Relaxed point defects in CeNa2O3 (C2/m)

Each is one defect in a periodic cell, named by the atoms that it adds and removes. Nearby atoms may have rearranged, and its site needn't be the most stable one. Unless it was free, the lattice is the bulk crystal's, which may come from another functional.

One Ce vacancy (Ce11Na24O36, net moment 2 μB), relaxed in r2SCAN:
71
Lattice="0 10.3814 0 -9.0276 -5.1907 0.0161 4.9716 15.5721 10.9196" pbc="T T T"
Na -3.046 -0.01 0.028
Na -0.009 5.509 0.027
Ce -2.993 6.937 0.04
Ce -2.957 3.34 0.161
O -8.682 -1.918 0.283
O -5.345 -0.046 1.169
O -7.955 1.967 1.169
O -4.911 3.31 1.169
O -4.96 7.03 1.182
O -1.94 8.54 1.207
O -2.129 5.184 1.254
O -2.272 1.893 1.395
O -8.082 4.985 1.395
O -8.168 -1.799 1.505
Na -1.084 10.589 2.593
Na -4.045 5.186 2.728
Na -7.063 6.681 2.712
Na -0.984 6.894 2.724
Na -4.066 8.75 2.684
Na -6.972 0.09 2.815
Na -4.117 1.631 2.786
Na -7.008 3.489 2.772
Na -1.153 3.539 2.787
O 0.165 5.212 4.241
O -6.156 8.484 4.216
O -0.138 12.252 4.239
O -6.123 1.863 4.325
O -3.143 3.319 4.336
O -5.869 5.161 4.271
O -3.119 7.062 4.26
O -0.092 8.467 4.331
O -2.884 10.384 4.278
Ce -5.034 6.922 5.414
Na 0.957 10.368 5.398
Ce 0.974 13.83 5.403
Na -2.025 5.208 5.456
Ce -2.029 8.643 5.468
Na -5.026 10.359 5.506
Ce -2.033 12.1 5.468
Ce -5.037 13.828 5.536
Ce 0.974 17.302 5.51
O -3.969 8.462 6.6
O 2.06 12.249 6.608
O -0.92 13.707 6.603
O -1.181 10.381 6.655
O -3.93 12.279 6.741
O 1.806 15.535 6.669
O -4.241 15.579 6.732
O -0.939 17.448 6.671
O 2.112 18.853 6.748
Na 2.842 20.939 8.043
Na 0.055 12.024 8.14
Na -2.802 13.933 8.102
Na 2.956 13.863 8.163
Na -0.012 15.546 8.21
Na 2.951 16.965 8.173
Na -3.086 17.271 8.211
Na 0.015 19.127 8.243
Na -2.967 10.585 8.34
O -1.759 12.251 9.515
O 4.026 15.375 9.534
O -1.938 15.57 9.66
O 0.923 17.424 9.747
O -2.108 18.916 9.722
O 1.327 20.676 9.738
O 0.872 13.673 9.761
O 3.907 22.718 9.761
Ce -1.145 13.707 10.804
Ce -1.075 17.304 10.877
Na -1.021 20.754 10.904
Ce 4.97 24.466 10.915
